Relaxed structures: I41md NbP(001) on I4/mmm MoSi2(001)

1 cell of NbP(001) on 1 of MoSi2(001), with [100] along [100]; the film is strained by −4.1% and −4.1% in the plane and +3.8% along its normal. The learned potential PET-MAD placed the film on the substrate, for up to three pairs of terminations. DFT then relaxed up to 6 Å on each side of the interface, with the rest of the substrate held and the rest of the film rigid, and the same atoms of each slab alone.

The interface (3 Mo, 5 Nb, 5 P and 6 Si atoms), relaxed in r2SCAN+rVV10:
19
Lattice="3.1979 0 0 0 3.1979 0 0 0 38.4" pbc="T T F"
Si 1.601 1.596 6.788
Mo 0 3.196 8.028
Si 1.599 1.598 9.284
Si 0 0 10.587
Mo 1.599 1.599 11.859
Si 0 0 13.153
Si 1.6 1.6 14.462
Mo 0.001 0.001 15.77
Si 1.6 1.6 16.929
Nb 1.6 0.001 18.93
P 0.001 1.6 19.943
Nb 0.002 0.001 21.89
P 1.601 1.6 22.925
Nb 0.002 1.6 24.863
P 1.602 0.002 25.882
Nb 1.603 1.6 27.801
P 0.003 3.197 28.838
Nb 1.607 3.195 30.789
P 0.005 1.597 31.785

The slab of I4/mmm MoSi2(001) alone (3 Mo and 6 Si atoms), relaxed in r2SCAN+rVV10:
9
Lattice="3.1979 0 0 0 3.1979 0 0 0 24" pbc="T T F"
Si 1.601 1.596 6.927
Mo 0 3.196 8.167
Si 1.599 1.598 9.423
Si 0 0 10.726
Mo 1.599 1.599 11.998
Si 0 0 13.297
Si 1.6 1.6 14.594
Mo 0.001 0.001 15.884
Si 1.6 1.6 17.07

The strained slab of I41md NbP(001) alone (5 Nb and 5 P atoms), relaxed in r2SCAN+rVV10:
10
Lattice="3.1979 0 0 0 3.1979 0 0 0 25.92" pbc="T T F"
Nb 1.603 0.003 6.537
P 0.004 1.601 7.476
Nb 0.005 0.003 9.407
P 1.604 1.601 10.443
Nb 0.005 1.602 12.376
P 1.605 0.004 13.395
Nb 1.607 1.602 15.314
P 0.006 0.001 16.351
Nb 1.61 3.197 18.302
P 0.008 1.599 19.298
